Relaxed structures: Fm-3m NaI(110) on I-42d CuGaS2(110)

4 cells of NaI(110) on 3 of CuGaS2(110), with [001] along [1-11]; the film is strained by +1.8% and +0.4% in the plane and −0.8% along its normal. The learned potential PET-MAD placed the film on the substrate, for up to three pairs of terminations. DFT then relaxed up to 6 Å on each side of the interface, with the rest of the substrate held and the rest of the film rigid, and the same atoms of each slab alone.

The interface (36 Cu, 36 Ga, 32 I, 32 Na and 72 S atoms), relaxed in r2SCAN+rVV10:
208
Lattice="6.4373 0 0 0.2435 18.2918 0 0 0 53.76" pbc="T T F"
S 3.248 2.337 7.292
S 1.183 8.434 7.292
S 5.556 14.531 7.292
S 5.389 5.406 7.616
S 3.324 11.504 7.616
S 1.26 17.601 7.616
Ga 2.929 0.373 8.137
Cu 5.068 3.237 8.145
Ga 0.864 6.47 8.137
Cu 3.003 9.334 8.145
Ga 5.237 12.568 8.137
Cu 0.939 15.431 8.145
Cu 2.353 2.87 9.313
Cu 0.289 8.968 9.313
Cu 4.661 15.065 9.313
S 0.088 2.283 9.524
S 2.195 5.25 9.491
Ga 4.312 6.092 9.489
S 4.461 8.38 9.524
S 6.568 11.347 9.491
Ga 2.247 12.189 9.489
S 2.397 14.477 9.524
S 4.503 17.445 9.491
Ga 6.62 18.287 9.489
S 3.263 2.287 11.358
Ga 5.424 3.061 11.368
S 5.42 5.346 11.375
Cu 1.143 6.093 11.353
S 1.199 8.384 11.358
Ga 3.359 9.158 11.368
S 3.355 11.443 11.375
Cu 5.516 12.19 11.353
S 5.572 14.482 11.358
Ga 1.295 15.255 11.368
S 1.29 17.541 11.375
Cu 3.451 18.287 11.353
Cu 0 0 13.244
S 6.467 2.285 13.246
Ga 2.186 3.049 13.244
S 2.218 5.337 13.242
Cu 4.373 6.097 13.244
S 4.402 8.382 13.246
Ga 0.122 9.146 13.244
S 0.153 11.434 13.242
Cu 2.308 12.194 13.244
S 2.337 14.48 13.246
Ga 4.495 15.243 13.244
S 4.526 17.531 13.242
Ga 3.219 0 15.12
S 3.25 2.288 15.121
Cu 5.405 3.049 15.12
S 5.434 5.334 15.118
Ga 1.154 6.097 15.12
S 1.185 8.385 15.121
Cu 3.34 9.146 15.12
S 3.37 11.431 15.118
Ga 5.527 12.194 15.12
S 5.558 14.482 15.121
Cu 1.276 15.243 15.12
S 1.305 17.528 15.118
Ga 0 0 16.995
S 0.031 2.288 16.994
Cu 2.186 3.049 16.995
S 2.216 5.334 16.997
Ga 4.373 6.097 16.995
S 4.404 8.385 16.994
Cu 0.122 9.146 16.995
S 6.588 11.431 16.997
Ga 2.308 12.194 16.995
S 2.34 14.482 16.994
Cu 4.495 15.243 16.995
S 4.524 17.528 16.997
Cu 3.219 0 18.871
S 3.248 2.285 18.869
Ga 5.405 3.049 18.871
S 5.436 5.337 18.873
Cu 1.154 6.097 18.871
S 1.183 8.382 18.869
Ga 3.34 9.146 18.871
S 3.372 11.434 18.873
Cu 5.527 12.194 18.871
S 5.556 14.48 18.869
Ga 1.276 15.243 18.871
S 1.307 17.531 18.873
Cu 0 0 20.747
S 6.467 2.285 20.749
Ga 2.186 3.049 20.747
S 2.218 5.337 20.745
Cu 4.373 6.097 20.747
S 4.402 8.382 20.749
Ga 0.122 9.146 20.747
S 0.153 11.434 20.745
Cu 2.308 12.194 20.747
S 2.337 14.48 20.749
Ga 4.495 15.243 20.747
S 4.526 17.531 20.745
Ga 3.219 0 22.623
S 3.25 2.288 22.625
Cu 5.405 3.049 22.623
S 5.434 5.334 22.621
Ga 1.154 6.097 22.623
S 1.185 8.385 22.625
Cu 3.34 9.146 22.623
S 3.37 11.431 22.621
Ga 5.527 12.194 22.623
S 5.558 14.482 22.625
Cu 1.276 15.243 22.623
S 1.305 17.528 22.621
Ga 0.017 0.028 24.481
S 6.456 2.307 24.497
Cu 2.196 3.035 24.53
S 2.229 5.33 24.507
Ga 4.381 6.111 24.493
S 4.407 8.397 24.497
Cu 0.13 9.139 24.509
S 6.581 11.426 24.497
Ga 2.307 12.173 24.509
S 2.327 14.465 24.461
Cu 4.468 15.249 24.487
S 4.542 17.543 24.514
S 5.506 5.336 26.339
S 5.542 14.405 26.324
Ga 1.225 15.233 26.316
S 1.385 17.521 26.31
S 3.213 2.223 26.43
Ga 5.342 3.059 26.36
S 1.207 8.36 26.363
Ga 3.345 9.153 26.391
S 3.349 11.435 26.407
Cu 5.529 12.093 26.402
Cu 1.294 6.066 26.482
Cu 3.592 18.187 26.544
Ga 4.184 15.595 27.647
Cu 4.018 6.209 27.736
Cu 6.195 0.112 27.78
Cu 2.05 12.306 28.033
Ga 2.045 3.244 28.119
Ga 6.553 9.289 28.129
S 6.395 2.302 28.232
S 4.448 8.374 28.238
S 2.285 14.548 28.176
S 6.442 11.475 28.363
S 2.131 5.401 28.47
S 4.566 17.56 28.518
I 1.196 8.215 30.444
I 2.565 2.581 30.789
Na 5.689 2.835 30.876
Na 4.476 7.819 30.927
I 2.599 12.153 30.943
Na 5.745 12.092 30.957
I 1.829 16.801 31.092
Na 5.076 16.794 31.142
I 5.233 5.33 32.814
Na 2.012 5.153 32.862
Na 2.171 14.449 33.027
Na 1.944 10.018 33.087
I 5.392 14.412 33.146
Na 1.979 0.576 33.236
I 5.219 0.789 33.242
I 5.169 9.86 33.222
I 2.045 7.498 35.151
I 1.96 3.059 35.267
Na 5.17 3.066 35.348
Na 5.277 7.543 35.316
I 2.035 12.157 35.385
Na 5.242 12.177 35.373
I 2.227 16.691 35.441
Na 5.458 16.69 35.362
Na 1.946 0.716 37.586
I 5.164 0.716 37.586
Na 2.006 5.289 37.586
I 5.225 5.289 37.586
Na 2.067 9.861 37.586
I 5.286 9.861 37.586
Na 2.128 14.434 37.586
I 5.347 14.434 37.586
I 1.976 3.002 39.825
Na 5.195 3.002 39.825
I 2.037 7.575 39.825
Na 5.256 7.575 39.825
I 2.098 12.148 39.825
Na 5.316 12.148 39.825
I 2.159 16.721 39.825
Na 5.377 16.721 39.825
Na 1.946 0.716 42.064
I 5.164 0.716 42.064
Na 2.006 5.289 42.064
I 5.225 5.289 42.064
Na 2.067 9.861 42.064
I 5.286 9.861 42.064
Na 2.128 14.434 42.064
I 5.347 14.434 42.064
I 1.976 3.004 44.268
I 2.037 7.577 44.268
I 2.098 12.149 44.268
I 2.159 16.722 44.268
Na 5.199 3.003 44.399
Na 5.26 7.576 44.399
Na 5.321 12.149 44.399
Na 5.382 16.722 44.399
Na 1.946 0.718 46.298
Na 2.007 5.291 46.298
Na 2.068 9.864 46.298
Na 2.129 14.437 46.298
I 5.165 0.715 46.56
I 5.226 5.287 46.56
I 5.287 9.861 46.56
I 5.348 14.433 46.56

The strained slab of Fm-3m NaI(110) alone (32 I and 32 Na atoms), relaxed in r2SCAN+rVV10:
64
Lattice="6.4373 0 0 0.2435 18.2918 0 0 0 28.8" pbc="T T F"
I 1.976 3 6.552
I 2.037 7.573 6.552
I 2.098 12.146 6.552
I 2.159 16.719 6.552
Na 5.192 3.006 6.833
Na 5.253 7.579 6.833
Na 5.314 12.152 6.833
Na 5.375 16.725 6.833
Na 1.945 0.714 8.706
Na 2.006 5.287 8.706
Na 2.067 9.86 8.706
Na 2.128 14.433 8.706
I 5.163 0.718 8.864
I 5.224 5.291 8.864
I 5.285 9.864 8.864
I 5.345 14.437 8.864
I 1.976 3.002 11.038
I 2.037 7.575 11.038
I 2.097 12.148 11.038
I 2.158 16.721 11.038
Na 5.194 3.003 11.087
Na 5.255 7.576 11.087
Na 5.316 12.149 11.087
Na 5.377 16.722 11.087
Na 1.947 0.715 13.274
I 5.166 0.715 13.274
Na 2.008 5.288 13.274
I 5.227 5.288 13.274
Na 2.069 9.861 13.274
I 5.287 9.861 13.274
Na 2.13 14.434 13.274
I 5.348 14.434 13.274
I 1.978 3.002 15.513
Na 5.196 3.002 15.513
I 2.038 7.575 15.513
Na 5.257 7.575 15.513
I 2.099 12.148 15.513
Na 5.318 12.148 15.513
I 2.16 16.721 15.513
Na 5.379 16.721 15.513
Na 1.947 0.715 17.752
I 5.166 0.715 17.752
Na 2.008 5.288 17.752
I 5.227 5.288 17.752
Na 2.069 9.861 17.752
I 5.287 9.861 17.752
Na 2.13 14.434 17.752
I 5.348 14.434 17.752
I 1.977 3.003 19.956
I 2.038 7.576 19.956
I 2.099 12.149 19.956
I 2.16 16.722 19.956
Na 5.201 3.003 20.087
Na 5.261 7.576 20.087
Na 5.322 12.149 20.087
Na 5.383 16.722 20.087
Na 1.948 0.718 21.986
Na 2.008 5.291 21.986
Na 2.069 9.864 21.986
Na 2.13 14.437 21.986
I 5.167 0.714 22.248
I 5.228 5.287 22.248
I 5.289 9.86 22.248
I 5.349 14.433 22.248
